Relaxed structures: amorphous SiO2/HfO2 with an oxide layer of 75% Pr and 25% Be

Each slab has the added oxide between SiO2 below and HfO2 above. Learned potentials melted, quenched and relaxed it. DFT then relaxed only its middle, for up to 12 steps.

A slab (Be2Hf24O107Pr6Si24), relaxed in r2SCAN:
163
Lattice="10.5 0 0 0 10.5 0 0 0 30" pbc="T T F"
O 4.485 0.013 5.252
O 4.401 7.62 5.315
O 4.502 2.638 5.799
O 2.312 8.982 5.892
Si 3.951 9.093 5.851
O 3.802 5.15 5.994
Si 5.057 1.201 6.249
O 6.688 1.162 6.414
O 2.048 3.235 6.627
Si 3.596 3.694 6.643
Si 4.222 6.594 6.596
O 0.42 6.954 7.029
Si 1.615 8.083 7.101
O 8.996 0.065 7.301
O 10.227 4.294 7.252
O 5.656 6.439 7.338
O 4.698 9.013 7.315
O 8.428 6.353 7.527
O 2.917 7.122 7.51
Si 7.608 0.792 7.73
Si 0.862 3.185 7.727
O 4.47 0.941 7.766
Si 9.959 5.845 7.768
O 0.477 1.61 7.91
O 0.916 9.347 7.902
Si 10.395 0.1 8.164
O 4.059 3.789 8.19
Si 6.963 6.134 8.23
O 6.933 4.547 8.521
Si 5.059 10.08 8.463
O 8.03 2.126 8.602
O 6.671 10.283 8.629
O 1.39 3.783 9.153
O 10.377 6.03 9.33
Si 7.053 3.141 9.454
Si 3.043 3.957 9.51
O 6.847 7.074 9.542
O 10.164 0.006 9.783
O 5.626 2.563 9.838
O 4.218 9.765 9.759
O 3.425 5.493 10.025
O 8.073 9.158 10.589
O 3.244 2.965 10.758
O 7.808 3.021 10.937
Si 0.099 6.457 10.856
Si 7.105 7.897 10.912
Si 9.607 9.457 10.881
O 10.434 8.072 10.965
Be 4.734 2.712 11.062
Si 4.289 9.187 11.242
Si 3.136 6.316 11.382
O 3.18 7.994 11.351
O 5.701 8.484 11.498
O 1.518 6.169 11.624
O 9.651 5.487 11.681
O 7.636 7.054 12.12
O 4.085 10.455 12.199
O 9.788 10.312 12.274
O 5.443 2.976 12.447
Si 7.081 2.957 12.422
Pr 0.76 1.92 12.681
O 3.899 5.949 12.733
O 7.552 4.455 12.892
Si 9.092 4.97 13.084
O 10.019 3.679 13.52
O 2.842 1.942 13.572
O 7.569 1.934 13.562
Si 3.486 0.413 13.666
Pr 6.171 6.402 13.709
O 2.247 9.939 13.905
Si 9.678 9.916 13.908
Pr 2.133 7.667 13.975
O 10.423 8.49 14.027
O 8.829 6.019 14.258
O 10.2 0.853 14.479
O 4.599 8.06 14.637
O 8.306 9.425 14.644
O 4.711 0.632 14.708
Pr 4.634 2.978 14.951
O 6.41 4.456 15.238
O 0.569 6.371 15.278
Pr 8.771 2.622 15.449
Hf 9.17 7.53 15.562
O 2.644 4.76 15.743
O 7.098 7.152 15.778
Pr 6.525 10.154 16.023
Si 1.116 5.158 16.136
Si 4.297 7.835 16.199
O 2.67 7.791 16.319
O 0.078 3.958 16.44
O 4.786 6.364 16.697
O 0.087 8.677 16.719
O 5.994 1.876 16.916
Hf 6.788 5.442 16.945
O 8.367 0.836 17.064
O 4.916 8.981 17.149
O 8.924 6.104 17.309
O 8.07 3.653 17.592
O 8.231 8.796 17.563
O 5.207 4.235 17.68
Hf 3.417 5.17 17.734
O 1.298 5.75 17.749
O 0.204 1.537 17.795
O 3.543 0.92 17.903
O 2.893 3.244 17.912
Hf 1.447 7.972 18.021
Hf 9.836 10.149 18.002
Hf 4.783 2.418 18.445
Hf 9.89 4.262 18.421
O 1.814 9.884 18.414
Hf 1.828 1.634 18.826
Hf 7.665 1.761 18.773
O 3.376 7.695 18.839
O 6.602 6.472 18.85
Hf 8.423 7.346 18.89
Hf 3.931 9.747 18.892
O 5.84 0.279 19.101
O 10.371 8.492 19.351
O 8.713 0.146 19.715
O 9.047 2.871 19.734
O 9.614 5.737 19.735
O 1.003 3.55 19.826
O 3.609 5.211 19.787
O 6.193 2.693 19.893
Hf 4.846 6.844 20.189
O 3.554 2.496 20.39
O 0.883 0.894 20.509
Be 6.128 10.124 20.476
O 6 8.585 20.598
O 3.399 10.341 20.685
O 8.645 7.754 20.9
Hf 10.268 2.474 21.308
Hf 2.493 4.213 21.267
O 3.515 7.45 21.485
Hf 9.783 9.527 21.529
Hf 5.131 2.484 21.728
Hf 9.892 6.047 21.731
O 5.922 6.117 21.718
O 5.963 0.409 21.808
O 1.419 5.78 21.953
Hf 2.322 0.689 22.188
O 9.512 4.114 22.234
O 9.471 0.946 22.33
Hf 7.184 7.732 22.269
O 1.57 2.617 22.36
O 6.992 2.82 22.525
O 4.204 4.241 22.462
O 1.037 9.744 22.491
O 10.45 7.655 22.739
Hf 2.042 7.813 22.743
O 8.127 9.411 22.886
O 4.038 1.431 23.011
O 8.248 6.154 22.975
Hf 7.76 1.07 23.446
O 3.158 9.545 23.443
Hf 5.078 9.996 23.425
Hf 4.846 5.954 23.485
O 5.644 8.024 23.595
Hf 7.884 4.197 23.66
O 3.091 6.685 23.987
O 6.23 4.955 24.459
O 6.318 0.378 24.615
O 8.483 2.541 24.564

A slab (Be2Hf24O107Pr6Si24), relaxed in r2SCAN:
163
Lattice="10.5 0 0 0 10.5 0 0 0 29" pbc="T T F"
O 0.985 2.749 5.264
O 1.237 5.369 5.391
O 4.037 5.784 5.462
O 2.121 0.061 5.638
O 10.129 0.573 5.639
O 2.299 7.861 5.616
O 9.185 4.072 5.847
Si 2.515 6.272 5.939
O 8.583 8.67 5.944
Si 1.067 1.28 5.974
O 7.373 2.01 6.026
Si 0.334 4.105 5.962
O 6.572 4.59 5.95
O 6.233 7.219 6.01
Si 5.492 5.781 6.276
Si 7.741 3.559 6.478
Si 1.964 9.177 6.513
O 6.373 9.893 6.483
Si 7.108 8.425 6.643
Si 9.562 9.841 6.552
Si 7.122 0.737 7.042
O 0.416 9.106 7.064
O 1.441 1.63 7.542
O 8.574 0.166 7.569
O 0.587 4.054 7.562
O 2.531 6.176 7.557
O 5.068 5.57 7.837
O 2.905 9.26 7.84
O 7.752 3.458 8.134
O 3.155 3.699 8.107
O 7.347 8.009 8.202
O 6.284 1.317 8.298
Si 1.657 3.068 8.279
Si 3.575 5.255 8.391
O 5.112 8.854 8.93
Si 7.109 2.416 9.205
Si 3.637 9.356 9.229
Si 6.509 8.36 9.572
O 3.597 0.395 9.801
O 1.483 3.302 9.902
O 3.356 5.347 10.012
O 8.215 1.575 10.069
O 6.125 3.133 10.294
O 7.142 9.665 10.304
O 2.989 8.364 10.373
O 0.854 5.794 10.637
O 6.272 7.148 10.585
Si 1.977 4.652 10.681
Si 7.735 0.402 11.121
Si 3.706 0.529 11.424
O 10.004 8.051 11.352
Si 10.333 6.471 11.7
O 4.261 1.98 11.804
Si 5.797 2.566 11.812
Si 3.189 8.84 11.933
O 4.621 9.73 11.947
O 6.725 1.264 12.095
O 9.073 5.548 12.108
Pr 5.094 5.998 12.054
O 2.35 10.292 12.062
O 8.856 10.31 12.1
O 2.513 4.355 12.165
Si 9.511 8.927 12.655
O 5.898 3.783 12.853
O 3.266 7.552 12.866
O 0.388 6.637 13.232
O 8.473 7.832 13.43
Be 9.307 6.142 13.557
Si 2.506 3.912 13.747
O 2.478 2.297 13.799
O 0 9.434 13.797
O 6.254 6.516 14.039
O 3.749 4.777 14.359
O 6.47 9.219 14.442
Si 7.174 7.799 14.462
O 1.22 4.436 14.55
Pr 2.096 6.706 14.845
O 8.973 5.471 14.928
Pr 9.654 3.345 15.052
O 2.481 10.39 15.091
Si 2.423 1.495 15.221
Pr 5.914 4.472 15.3
O 7.483 2.719 15.748
Pr 4.811 9.952 15.689
O 0.905 1.826 15.855
O 3.827 1.932 15.945
O 7.837 7.486 15.942
O 3.913 7.803 15.935
Pr 0.264 9.837 15.925
Be 9.243 6.58 16.035
O 0.174 7.376 16.034
O 9.475 3.445 17.461
O 5.769 0.897 17.611
O 9.334 0.888 17.576
O 5.65 3.48 17.56
O 5.748 6.159 17.621
O 5.788 8.747 17.625
O 2.003 8.752 17.621
Hf 7.499 2.243 17.726
O 2.277 3.422 17.744
O 2.254 6.197 17.706
O 9.184 6.151 17.673
O 9.286 8.725 17.767
O 2.261 0.897 17.867
Hf 3.986 7.463 17.889
Hf 3.982 2.237 18.038
Hf 7.464 7.541 18.021
Hf 0.599 2.23 18.069
Hf 0.485 7.461 18.128
O 7.543 3.685 19.193
Hf 2.29 4.823 19.236
Hf 5.746 4.842 19.2
Hf 9.271 4.782 19.191
Hf 5.772 10.114 19.234
O 3.975 8.952 19.316
Hf 2.212 10.007 19.282
Hf 9.219 10.122 19.256
O 0.492 3.682 19.505
O 4.04 3.696 19.504
O 7.477 8.949 19.505
O 7.514 0.99 19.586
O 0.465 8.931 19.604
O 0.444 0.974 19.691
O 4.085 0.971 19.69
O 0.478 6.165 19.691
O 4.028 6.202 19.651
O 7.487 6.206 19.654
O 9.257 10.317 21.347
O 2.245 5.066 21.355
O 5.754 5.07 21.352
O 9.252 5.07 21.358
O 2.247 10.314 21.354
O 5.756 10.317 21.352
O 5.753 2.341 21.544
O 9.251 2.344 21.545
O 5.759 7.594 21.542
O 2.25 2.338 21.554
O 2.26 7.591 21.55
O 9.262 7.591 21.55
Hf 0.499 1.223 21.837
Hf 4.003 1.226 21.839
Hf 7.504 1.226 21.833
Hf 0.509 6.474 21.844
Hf 4.009 6.477 21.837
Hf 7.509 6.477 21.838
Hf 2.251 3.809 22.939
Hf 5.754 3.811 22.933
Hf 9.251 3.81 22.939
Hf 2.26 9.059 22.939
Hf 5.762 9.059 22.934
Hf 9.262 9.062 22.935
O 0.503 5.099 23.316
O 4.001 5.101 23.305
O 7.5 5.102 23.311
O 0.503 10.348 23.308
O 4.005 10.35 23.307
O 7.513 10.35 23.302
O 0.497 2.657 23.366
O 4.005 2.661 23.364
O 7.501 2.66 23.361
O 0.513 7.907 23.371
O 4.015 7.909 23.366
O 7.508 7.91 23.363

A slab (Be2Hf24O107Pr6Si24), relaxed in r2SCAN:
163
Lattice="10.5 0 0 0 10.5 0 0 0 29" pbc="T T F"
O 5.09 1.649 5.237
O 3.092 10.142 5.22
O 2.459 2.173 5.253
O 7.808 2.2 5.502
O 2.63 7.328 5.527
Si 3.602 1.123 5.722
O 10.441 2.784 5.817
O 6.095 4.151 5.763
O 2.141 4.635 5.91
O 9.418 0.23 5.98
Si 6.279 2.517 5.954
O 0.182 6.115 5.972
Si 1.507 3.139 6.149
Si 3.26 8.761 6.07
Si 9.194 1.832 6.278
Si 1.749 6.162 6.303
O 4.846 8.746 6.293
O 8.343 5.433 6.409
O 9.32 8.074 6.537
O 6.265 6.781 6.709
Si 6.777 5.261 6.754
O 7.219 9.412 6.832
Si 9.443 6.507 6.908
Si 8.832 9.543 6.933
Si 6.088 8.315 7.199
O 3.617 1.126 7.353
O 2.619 8.9 7.547
O 6.202 2.205 7.553
O 1.699 2.822 7.744
O 8.988 1.961 7.903
O 1.749 6.509 7.91
O 6.53 4.688 8.254
Si 3.077 2.262 8.38
O 9.324 9.931 8.431
O 4.138 3.494 8.48
O 9.465 6.393 8.54
Si 5.746 3.326 8.631
Si 2.61 7.685 8.622
O 5.972 8.357 8.832
O 3.969 6.852 8.936
Si 9.745 2.422 9.224
O 10.001 3.935 9.536
O 2.787 1.82 9.887
Si 9.575 5.529 9.905
Si 5.129 7.487 9.909
O 1.837 8.185 9.907
Si 9.239 10.164 10.033
O 6.284 2.84 10.055
O 9.956 1.207 10.194
O 7.756 10.315 10.605
O 8.218 5.336 10.699
O 5.805 6.235 10.681
O 0.148 6.336 10.78
O 10.066 9.007 10.777
Si 0.689 7.872 10.987
O 4.412 8.362 11.03
O 2.901 4.285 11.052
Si 2.912 2.705 11.333
Si 5.986 2.75 11.664
Si 6.975 5.671 11.71
O 4.455 2.403 11.926
Si 7.359 0.066 12.223
O 7.008 1.678 12.298
O 1.77 2.262 12.333
O 6.388 4.231 12.276
Pr 3.417 6.039 12.412
O 1.424 7.854 12.397
Si 4.439 9.22 12.506
O 3.337 10.33 12.462
O 5.987 9.779 12.588
O 7.29 6.633 12.893
O 8.553 10.042 13.101
O 4.266 8.033 13.559
Pr 1.983 0.76 14.056
Si 1.067 7.743 14.06
O 10.125 7.048 14.182
O 4.489 5.688 14.315
O 2.122 6.566 14.454
Pr 8.09 8.144 14.518
O 1.185 9.191 14.697
Be 3.792 7.086 14.836
Pr 6.15 4.607 15.347
O 0.781 2.624 15.405
Pr 10.363 4.897 15.448
O 3.796 10.403 15.377
O 5.092 2.515 15.521
O 8.702 3.092 15.716
O 8.084 6.098 15.755
O 7.211 10.007 15.769
Be 9.909 2.089 15.904
Hf 5.545 0.681 15.95
O 3.773 7.65 16.274
Hf 2.923 9.555 17.107
O 9.552 1.179 17.178
Pr 2.955 2.908 17.201
O 4.353 4.904 17.235
O 1.763 0.762 17.319
O 1.614 4.96 17.297
O 9.298 8.241 17.285
O 6.941 1.333 17.538
O 1.538 8.055 17.474
O 6.967 4.565 17.584
O 9.51 4.729 17.581
O 6.839 8.067 17.567
O 4.502 0.526 17.688
Hf 8.105 9.867 17.688
Hf 8.334 2.946 17.808
Hf 3.041 6.5 17.804
Hf 8.231 6.46 17.802
O 3.9 8.652 18.58
Hf 0.48 1.073 18.919
O 4.471 2.9 19.024
Hf 5.532 4.633 19.012
Hf 0.287 8.261 19.014
Hf 5.683 1.325 19.143
Hf 0.448 4.692 19.05
Hf 5.634 8.016 19.149
O 9.587 9.995 19.129
O 9.749 2.831 19.195
O 9.723 6.511 19.226
O 1.718 2.916 19.324
O 4.454 6.32 19.295
O 6.759 9.913 19.416
O 7 2.902 19.543
O 6.979 6.332 19.508
O 1.752 6.364 19.515
O 1.619 9.893 19.538
O 0.561 1.147 21.163
O 5.811 1.142 21.175
O 0.556 4.643 21.163
O 5.806 4.637 21.177
O 0.558 8.145 21.165
O 5.808 8.133 21.176
O 3.09 1.142 21.359
O 8.339 1.14 21.369
O 3.086 4.646 21.361
O 8.333 4.637 21.377
O 3.088 8.144 21.361
O 8.336 8.139 21.372
Hf 1.973 2.893 21.642
Hf 1.972 6.394 21.645
Hf 1.973 9.894 21.645
Hf 7.222 2.887 21.663
Hf 7.222 6.388 21.663
Hf 7.225 9.889 21.659
Hf 4.556 1.14 22.756
Hf 9.814 1.141 22.754
Hf 4.555 4.641 22.757
Hf 9.813 4.638 22.755
Hf 4.555 8.14 22.757
Hf 9.812 8.14 22.755
O 0.609 2.893 23.121
O 5.852 2.887 23.136
O 0.608 6.391 23.122
O 5.852 6.386 23.136
O 0.607 9.896 23.12
O 5.851 9.89 23.126
O 3.409 2.893 23.172
O 8.666 2.887 23.188
O 3.409 6.394 23.176
O 8.668 6.391 23.185
O 3.408 9.892 23.179
O 8.666 9.892 23.185

A slab (Be2Hf24O107Pr6Si24), relaxed in r2SCAN:
163
Lattice="10.5 0 0 0 10.5 0 0 0 29" pbc="T T F"
O 4.387 8.602 5.229
O 2.157 7.042 5.369
O 7.006 9.18 5.394
O 1.742 9.541 5.447
O 4.971 0.527 5.639
O 9.665 8.575 5.656
Si 2.89 8.423 5.804
Si 5.517 9.542 5.945
O 10.315 5.756 6.048
O 5.868 2.868 6.083
O 2.182 4.626 6.108
O 10.125 0.453 6.176
O 7.888 6.806 6.152
Si 8.16 8.385 6.227
O 8.047 4.34 6.253
Si 1.388 6 6.346
Si 0.329 9.527 6.266
O 3.144 2.26 6.391
Si 4.702 1.822 6.55
O 0.4 2.81 6.567
Si 8.85 5.644 6.717
Si 1.938 3.24 6.871
Si 7.188 3.207 6.975
Si 9.874 1.693 7.148
O 8.286 2.009 7.13
O 3.113 8.473 7.421
O 5.635 9.435 7.559
O 8.072 8.752 7.822
O 0.643 9.047 7.804
O 1.496 6.551 7.877
O 4.987 1.571 8.143
O 8.966 5.626 8.34
Si 1.843 8.073 8.345
O 6.578 3.609 8.445
O 1.97 3.516 8.456
O 10.328 1.296 8.633
Si 6.776 9.222 8.685
Si 5.506 2.663 9.238
O 7.284 0.014 9.501
O 6.131 8.157 9.723
O 4.179 3.359 9.802
Si 2.581 3.241 9.912
Si 9.209 5.91 9.903
O 2.141 8.178 9.909
Si 0.223 1.511 10.179
O 0.299 5.719 10.166
O 1.816 1.866 10.37
O 8.782 7.355 10.511
O 6.133 2.025 10.589
O 8.464 4.792 10.812
Si 6.706 0.562 10.902
O 9.812 2.655 10.861
O 10.337 0.156 10.963
O 2.323 4.343 11.062
Si 5.67 8.379 11.269
Si 1.147 5.362 11.481
O 4.18 7.836 11.538
Si 2.557 8.04 11.486
O 5.636 10.007 11.482
Si 9.246 3.816 11.854
O 7.888 0.727 11.993
O 1.815 6.691 12.095
Si 8.471 7.582 12.12
O 6.832 7.749 12.216
Si 9.389 0.08 12.265
O 1.939 9.222 12.35
O 0.174 4.488 12.476
O 9.186 9.009 12.6
O 9.173 6.538 13.069
O 8.4 3.5 13.155
O 3.615 0.705 13.342
Be 2.38 10.363 13.286
O 9.883 0.976 13.49
Pr 3.377 2.856 14.283
Pr 7.437 1.65 14.436
O 3.291 7.912 14.493
Pr 0.641 8.149 14.541
O 6.87 9.941 14.644
O 1.622 10.336 14.664
O 4.114 4.903 14.799
Pr 9.668 4.96 14.898
O 1.268 5.846 15.032
Pr 4.536 9.8 15.072
O 5.31 2.012 15.221
Hf 0.191 0.991 15.414
Hf 3.136 6.349 15.618
O 9.048 7.071 15.644
O 1.597 2.514 15.74
O 9.167 2.539 15.747
O 9.547 9.826 15.653
Hf 7.874 8.635 15.828
O 5.963 7.819 16.004
O 1.815 7.971 16.678
O 7.373 1.2 17.43
O 4.221 9.479 17.448
O 0.143 1.199 17.519
O 3.417 1.382 17.517
Pr 5.409 2.641 17.486
O 3.386 4.022 17.599
O 7.428 4.046 17.582
O 3.883 6.593 17.593
O 0.069 3.949 17.665
Hf 8.887 2.56 17.83
Hf 1.867 2.615 17.859
Hf 5.408 7.941 17.894
O 7.532 8.771 17.86
Si 1.413 8.017 18.206
O 10.398 8.655 18.2
Be 8.931 8.088 18.694
O 1.514 6.547 18.921
O 8.9 6.474 18.967
Hf 3.715 0.098 19.082
Hf 3.744 5.23 19.118
Hf 0.095 0.016 19.234
Hf 7.175 0.003 19.175
Hf 0.077 5.161 19.244
Hf 7.253 5.181 19.242
O 5.73 6.431 19.216
O 5.454 1.128 19.29
O 1.818 1.159 19.431
O 8.936 1.189 19.423
O 2.056 9.063 19.361
O 1.882 4.011 19.647
O 5.371 3.999 19.601
O 8.922 3.883 19.697
O 5.471 9.14 19.664
O 8.83 9.194 19.823
O 0.162 5.072 21.328
O 3.662 5.073 21.33
O 7.164 5.069 21.329
O 0.17 10.323 21.324
O 3.669 10.318 21.325
O 7.163 10.321 21.327
O 0.163 2.547 21.522
O 3.665 2.544 21.515
O 7.161 2.544 21.52
O 0.159 7.795 21.523
O 3.663 7.793 21.526
O 7.167 7.791 21.517
Hf 1.914 3.662 21.808
Hf 5.412 3.664 21.81
Hf 8.911 3.661 21.81
Hf 1.912 8.909 21.808
Hf 5.416 8.909 21.809
Hf 8.912 8.911 21.808
Hf 0.165 1.074 22.908
Hf 3.666 1.074 22.907
Hf 7.162 1.076 22.911
Hf 0.158 6.324 22.913
Hf 3.66 6.323 22.915
Hf 7.163 6.325 22.912
O 1.917 2.22 23.332
O 5.411 2.225 23.338
O 8.911 2.224 23.337
O 1.91 5.028 23.284
O 5.41 5.031 23.285
O 8.911 5.031 23.284
O 1.907 7.47 23.338
O 5.416 7.473 23.336
O 8.909 7.476 23.343
O 1.917 10.278 23.279
O 5.417 10.281 23.281
O 8.917 10.284 23.276

A slab (Be2Hf24O107Pr6Si24), relaxed in r2SCAN:
163
Lattice="10.5 0 0 0 10.5 0 0 0 29" pbc="T T F"
O 2.104 0.169 5.347
O 1.002 2.716 5.284
O 2.278 7.878 5.306
O 9.487 4.816 5.402
O 1.642 5.239 5.413
O 3.65 2.209 5.55
O 10.461 9.365 5.609
Si 0.465 4.179 5.827
Si 2.14 1.703 5.899
Si 1.547 9.244 5.888
O 6.905 5.936 6.05
O 4.192 6.049 5.992
Si 2.596 6.413 6.011
O 9.032 7.354 5.992
O 7.857 9.764 5.955
O 5.622 3.816 6.148
O 6.033 1.217 6.321
Si 8.516 5.862 6.263
Si 9.152 8.893 6.42
Si 4.952 2.414 6.497
Si 5.515 5.344 6.664
Si 6.982 0.121 7.023
O 0.287 3.91 7.417
O 2.01 1.713 7.535
O 1.738 9.137 7.492
O 2.138 6.531 7.566
O 8.753 5.523 7.827
O 6.092 9.52 7.853
O 8.085 0.843 8.007
O 4.447 2.524 8.048
O 9.304 9.105 8.056
O 5.449 5.414 8.3
O 3.814 0.083 8.415
Si 2.284 7.912 8.388
Si 9.769 4.477 8.517
Si 3.244 1.565 8.577
O 3.886 8.082 8.637
Si 4.805 9.402 8.824
Si 8.809 10.301 9.047
O 8.964 3.412 9.414
O 0.149 5.387 9.555
O 10.01 0.496 9.841
O 1.492 7.912 9.778
Si 5.805 5.359 9.882
O 2.918 1.737 10.188
O 7.441 5.403 10.236
O 7.802 9.775 10.223
O 5.439 3.797 10.277
O 5.262 9.347 10.361
O 6.071 1.231 10.72
Si 8.368 4.193 10.709
O 5.154 6.442 10.803
Si 0.357 5.458 11.141
Si 6.473 10.182 11.071
Si 6.058 2.719 11.264
Si 1.316 8.149 11.363
Si 10.235 0.399 11.462
O 7.594 3.138 11.639
O 1.744 4.79 11.566
O 9.596 4.577 11.711
O 0.463 9.468 11.697
Si 2.438 1.498 11.756
O 0.82 1.588 11.775
O 0.318 6.912 11.844
O 2.692 8.116 12.177
O 9.041 0.764 12.422
O 3.008 0.242 12.609
O 6.281 9.801 12.607
O 2.794 2.77 12.712
O 5.342 2.817 12.695
Pr 5.24 7.56 12.787
Si 2.472 4.333 12.929
O 3.92 5.083 13.087
Be 2.627 9.24 13.35
Pr 9.203 2.723 13.662
Si 5.124 4.117 13.699
O 6.322 5.189 13.733
Pr 4.99 0.764 14.214
O 1.648 4.62 14.284
O 9.278 5.216 14.283
O 4.059 9.023 14.254
O 7.188 1.819 14.44
O 1.602 8.78 14.478
O 6.916 7.707 14.651
O 4.538 3.35 14.971
Pr 0.52 6.656 15.013
Hf 7.707 5.821 15.188
Hf 2.973 8.906 15.911
O 9.404 2.663 15.979
O 9.073 7.22 16.041
O 3.553 0.385 16.146
O 7.283 4.141 16.201
O 3.149 6.849 16.23
Hf 7.678 8.729 16.246
O 8.947 10.47 16.162
Hf 7.596 1.61 16.321
Pr 3.052 4.372 16.382
O 6.294 10.297 16.389
O 5.716 2.158 17.221
O 0.692 5.011 17.317
O 6.627 7.382 17.335
O 1.294 9.03 17.422
O 4.919 5.071 17.556
Hf 4.849 0.419 17.807
O 0.406 1.675 17.835
Hf 9.669 3.5 17.8
Hf 10.188 10.202 17.765
O 4.015 8.903 17.877
Hf 6.503 3.952 18.084
Hf 4.764 6.98 18.07
O 8.702 9.001 18.221
O 8.066 2.274 18.328
O 8.306 4.922 18.496
O 2.702 3.544 18.592
O 3.084 0.401 19.045
O 2.844 6.918 19.093
Hf 1.778 1.944 19.249
Hf 1.455 5.41 19.21
Hf 2.272 8.969 19.238
Pr 8.104 7.108 19.395
O 5.866 0.358 19.544
O 5.824 3.139 19.744
O 0.339 3.571 19.668
O 0.201 6.856 19.694
O 5.718 6.91 19.737
O 0.601 10.297 19.658
Be 6.585 1.74 19.805
O 1.724 1.719 21.337
O 6.971 1.715 21.325
O 1.727 5.216 21.344
O 6.974 5.222 21.328
O 1.724 8.712 21.337
O 6.972 8.713 21.332
O 4.444 1.707 21.525
O 9.699 1.717 21.527
O 4.449 5.21 21.534
O 9.7 5.214 21.531
O 4.447 8.708 21.531
O 9.699 8.715 21.525
Hf 0.317 3.466 21.826
Hf 5.56 3.459 21.809
Hf 0.318 6.965 21.822
Hf 5.566 6.96 21.819
Hf 0.315 10.464 21.817
Hf 5.561 10.46 21.814
Hf 2.98 1.707 22.922
Hf 8.227 1.714 22.911
Hf 2.983 5.207 22.927
Hf 8.227 5.214 22.914
Hf 2.98 8.706 22.922
Hf 8.23 8.714 22.914
O 1.688 3.459 23.3
O 4.131 3.454 23.344
O 6.935 3.466 23.276
O 9.375 3.463 23.346
O 1.688 6.966 23.299
O 4.131 6.956 23.349
O 6.937 6.965 23.293
O 9.377 6.966 23.34
O 1.688 10.464 23.288
O 4.131 10.456 23.347
O 6.936 10.47 23.283
O 9.377 10.464 23.34

A slab (Be2Hf24O107Pr6Si24), relaxed in r2SCAN:
163
Lattice="10.5 0 0 0 10.5 0 0 0 29" pbc="T T F"
O 3.56 4.599 5.209
O 1.228 3.155 5.412
O 5.62 2.829 5.535
O 6.222 5.467 5.463
O 1.014 5.761 5.562
O 0.452 0.403 5.806
O 6.392 0.08 5.92
Si 5.069 4.354 5.855
Si 2.032 4.522 5.861
O 8.871 6.285 5.877
O 6.923 8.059 5.984
O 0.21 8.219 6.066
Si 7.275 6.494 6.218
Si 0.953 1.858 6.373
Si 10.4 6.647 6.363
Si 6.131 1.59 6.487
Si 10.399 9.663 6.739
Si 7.186 9.444 6.799
O 8.786 9.761 6.909
O 2.431 1.623 6.982
O 7.603 1.926 7.046
O 10.278 2.245 7.427
O 4.848 4.446 7.462
O 2.263 4.556 7.473
O 5.017 1.381 7.64
O 8.531 4.134 7.802
O 7.056 6.276 7.809
Si 8.781 2.547 7.934
O 0.083 6.417 7.973
Si 3.51 1.493 8.174
O 0.661 9.747 8.184
O 6.623 9.384 8.334
Si 3.548 4.322 8.431
Si 7.683 5.137 8.74
O 3.064 0.186 8.983
O 3.448 2.837 9.079
O 8.959 8.076 9.278
Si 9.891 6.745 9.409
O 8.691 0.014 9.531
O 3.714 5.501 9.494
Si 7.823 9.211 9.481
Si 1.498 10.373 9.46
O 8.801 2.436 9.555
O 6.584 4.332 9.672
O 8.781 5.655 9.82
O 0.551 1.107 9.979
Si 9.45 1.172 10.288
O 0.586 6.778 10.497
O 5.371 2.076 10.779
O 5.571 7.046 10.817
O 1.711 9.528 10.825
Si 4.336 5.994 10.884
O 7.095 9.101 10.909
Si 6.056 3.508 10.989
O 3.117 6.813 11.536
O 4.926 4.67 11.666
O 9.07 1.077 11.84
Si 1.536 6.802 11.803
Si 6.479 7.941 11.841
O 6.983 3.312 12.298
O 7.642 6.972 12.475
Si 1.756 9.616 12.482
Pr 5.275 0.777 12.646
O 1.377 5.488 12.722
O 1.172 8.078 12.751
O 0.815 0.396 12.878
O 0.011 2.947 12.881
O 3.305 9.919 12.921
O 5.723 8.703 13.037
Si 10.077 1.422 13.05
O 9.151 5.36 13.943
O 4.231 2.542 14.034
Pr 5.869 4.312 13.952
Hf 0.419 4.466 14.033
Si 8.222 6.663 13.982
Be 3.364 9.279 14.445
O 6.661 0.463 14.518
O 9.532 1.201 14.598
O 8.773 8.014 14.681
O 1.706 9.409 14.668
O 6.897 6.254 14.897
O 3.582 7.697 14.902
O 1.697 3.138 15.004
Si 3.312 3.089 15.271
Pr 6.054 8.557 15.307
O 7.28 3.277 15.597
Hf 1.705 7.515 15.572
O 4.263 10.122 15.602
Hf 7.843 1.376 15.711
O 3.968 4.553 15.683
O 0.78 5.712 15.729
Pr 1.014 0.599 15.945
Be 8.897 8.359 16.169
O 3.299 2.038 16.528
O 8.23 9.77 16.557
O 0.799 8.802 16.839
Pr 7.464 5.133 17.172
O 8.86 7.176 17.21
O 5.582 6.895 17.315
Hf 4.223 0.439 17.417
O 9.227 1.575 17.439
O 2.383 6.804 17.424
O 6.137 1.219 17.55
O 9.615 4.303 17.53
Hf 4.034 5.486 17.584
Hf 0.821 5.248 17.889
O 2.183 0.484 18.088
O 2.532 4.134 18.059
O 5.366 4.107 18.078
Hf 8.543 10.415 18.473
O 4.327 9.233 18.588
Pr 1.883 8.722 18.957
O 7.337 8.931 19.048
Hf 6.013 2.562 19.13
Hf 9.397 2.876 19.11
Hf 5.631 7.779 19.145
O 10.008 9.283 19.075
Hf 2.099 2.351 19.151
O 7.625 3.756 19.178
Hf 9.009 7.524 19.157
O 0.346 6.582 19.407
O 4.069 1.698 19.473
O 0.618 3.845 19.452
O 4.129 6.412 19.551
O 7.358 6.446 19.599
O 7.643 1.266 19.686
O 0.371 1.363 19.666
O 2.213 2.483 21.27
O 5.716 2.486 21.267
O 9.207 2.489 21.271
O 2.229 7.732 21.263
O 5.723 7.736 21.263
O 9.215 7.737 21.27
O 2.222 5.205 21.462
O 5.722 5.207 21.465
O 9.222 5.211 21.473
O 2.218 10.457 21.459
O 5.722 10.46 21.458
O 9.22 10.459 21.461
Hf 3.97 1.074 21.747
Hf 3.973 6.323 21.749
Hf 0.469 1.073 21.752
Hf 7.47 1.079 21.75
Hf 0.474 6.32 21.753
Hf 7.47 6.326 21.755
Hf 2.224 8.985 22.848
Hf 5.723 8.988 22.847
Hf 2.219 3.737 22.855
Hf 5.718 3.737 22.855
Hf 9.217 3.738 22.859
Hf 9.221 8.99 22.853
O 0.463 2.441 23.226
O 3.969 2.443 23.222
O 7.463 2.445 23.228
O 0.479 7.691 23.219
O 3.977 7.694 23.221
O 7.467 7.696 23.227
O 0.473 4.883 23.285
O 3.968 4.886 23.281
O 7.468 4.888 23.285
O 0.471 10.132 23.278
O 3.971 10.136 23.273
O 7.473 10.139 23.275
